Relaxed structures: P-4m2 InGaAs2(112) [zincblende (110)] on P42/mnm MnF2(100)

1 cell of InGaAs2(112) on 3 of MnF2(100), with [1-10] along [01-1]; the film is strained by +1.2% and −2.9% in the plane and +0.5% along its normal. The learned potential PET-MAD placed the film on the substrate, for up to three pairs of terminations. DFT then relaxed up to 6 Å on each side of the interface, with the rest of the substrate held and the rest of the film rigid, and the same atoms of each slab alone.

The interface (22 As, 48 F, 11 Ga, 11 In and 24 Mn atoms), relaxed in r2SCAN+rVV10:
116
Lattice="3.2897 4.8354 0 -6.5793 4.8354 0 0 0 56" pbc="T T F"
F 0 1.47 6.957
F -3.29 6.305 6.957
F 0 6.305 6.957
Mn -1.645 2.418 7.906
Mn 1.645 2.418 7.906
Mn -1.645 7.253 7.906
F -3.29 3.366 8.854
F 0 3.366 8.854
F -3.29 8.201 8.854
F -4.935 5.784 9.375
F -1.645 5.784 9.375
F 1.645 5.784 9.375
Mn 0 0 10.323
Mn -3.29 4.835 10.323
Mn 0 4.835 10.323
F -4.935 3.887 11.271
F -1.645 3.887 11.271
F 1.645 3.887 11.271
F 0 1.47 11.793
F -3.29 6.305 11.793
F 0 6.305 11.793
Mn -1.645 2.418 12.741
Mn 1.645 2.418 12.741
Mn -1.645 7.253 12.741
F -3.29 3.366 13.689
F 0 3.366 13.689
F -3.29 8.201 13.689
F -4.935 5.784 14.211
F -1.645 5.784 14.211
F 1.645 5.784 14.211
Mn 0 0 15.159
Mn -3.29 4.835 15.159
Mn 0 4.835 15.159
F -4.935 3.887 16.107
F -1.645 3.887 16.107
F 1.645 3.887 16.107
F 0 1.47 16.628
F -3.29 6.305 16.628
F 0 6.305 16.628
Mn -1.645 2.418 17.576
Mn 1.645 2.418 17.576
Mn -1.645 7.253 17.576
F -3.29 3.366 18.524
F 0 3.366 18.524
F -3.29 8.201 18.524
F -4.935 5.784 19.046
F -1.645 5.784 19.046
F 1.645 5.784 19.046
Mn 0 0 19.994
Mn -3.29 4.835 19.994
Mn 0 4.835 19.994
F 1.641 3.819 20.871
F -4.936 3.872 20.938
F -1.637 3.867 20.937
F -0.046 1.405 21.542
F -3.248 6.264 21.492
F 0.014 6.276 21.525
Mn -4.914 7.19 22.348
Mn -1.665 2.475 22.473
Mn -1.645 7.251 22.463
F -3.342 8.291 23.243
F 0.1 3.414 23.255
F -3.337 3.495 23.277
F 1.607 5.83 23.978
F -4.881 5.919 24.034
F -1.606 5.903 24.053
Mn -6.545 4.86 24.732
Mn 0.008 4.747 24.796
Mn -3.328 4.705 24.995
F -1.594 3.681 25.297
F -5.1 3.809 25.612
F 1.782 4.199 25.971
As -3.216 5.632 27.517
As -0.482 2.846 27.791
In -4.501 7.871 27.977
Ga -1.013 5.149 28.355
In -4.183 4.351 29.644
As -0.01 6.714 29.892
Ga -0.854 1.899 29.999
As -3.47 9.212 29.966
As -0.021 3.111 31.951
As -3.548 5.515 31.986
In -0.971 5.546 32.03
Ga -4.157 7.911 31.986
As -3.365 9.122 33.986
In -0.908 1.922 34.078
Ga -4.22 4.327 34.075
As -0.197 6.795 34.166
As -3.39 5.514 36.078
Ga -0.956 5.554 36.167
In -4.223 7.985 36.17
As -0.223 3.187 36.258
As -0.126 6.742 38.169
Ga -0.981 1.946 38.258
In -4.248 4.377 38.261
As -3.538 9.25 38.349
As -0.151 3.134 40.26
Ga -4.296 8.009 40.349
As -3.563 5.642 40.44
In -0.984 5.604 40.352
In -1.009 1.996 42.443
Ga -4.321 4.401 42.44
As -3.466 9.196 42.351
As -0.298 6.869 42.531
As -3.509 5.533 44.48
Ga -1.067 5.611 44.505
In -4.303 8.02 44.508
As -0.312 3.247 44.626
As -0.208 6.809 46.502
Ga -1.068 2.025 46.669
As 2.946 4.49 46.685
In -4.336 4.452 46.758
Ga 1.947 2.899 48.224
In -1.267 5.278 48.286
As -0.373 2.912 48.872
As -3.709 5.661 49.043

The strained slab of P-4m2 InGaAs2(112) [zincblende (110)] alone (22 As, 11 Ga and 11 In atoms), relaxed in r2SCAN+rVV10:
44
Lattice="3.2897 4.8354 0 -6.5793 4.8354 0 0 0 35.84" pbc="T T F"
As -3.339 5.356 7.131
As -0.356 2.893 7.314
In -4.421 7.588 7.9
Ga -1.096 5.109 7.959
In -4.147 4.304 9.432
Ga -0.889 1.865 9.504
As -0.035 6.652 9.503
As -3.441 9.177 9.679
As -0.063 3.026 11.554
As -3.491 5.513 11.707
In -0.906 5.497 11.683
Ga -4.197 7.894 11.672
In -0.908 1.896 13.745
Ga -4.22 4.301 13.742
As -3.364 9.097 13.652
As -0.197 6.77 13.833
As -3.39 5.489 15.744
Ga -0.955 5.529 15.833
In -4.223 7.959 15.836
As -0.222 3.162 15.924
As -0.125 6.716 17.835
Ga -0.98 1.921 17.924
In -4.248 4.351 17.927
As -3.537 9.225 18.015
As -0.15 3.108 19.926
In -0.983 5.579 20.018
Ga -4.295 7.984 20.015
As -3.562 5.616 20.106
As -3.465 9.171 22.017
In -1.008 1.97 22.109
Ga -4.321 4.376 22.106
As -0.298 6.844 22.198
As -3.508 5.508 24.146
Ga -1.067 5.586 24.171
In -4.303 7.994 24.174
As -0.312 3.222 24.293
As -0.208 6.784 26.168
Ga -1.067 2 26.336
In -4.335 4.426 26.424
As 2.946 4.464 26.351
Ga 1.947 2.873 27.89
In -1.267 5.252 27.953
As -0.373 2.886 28.539
As -3.708 5.635 28.709
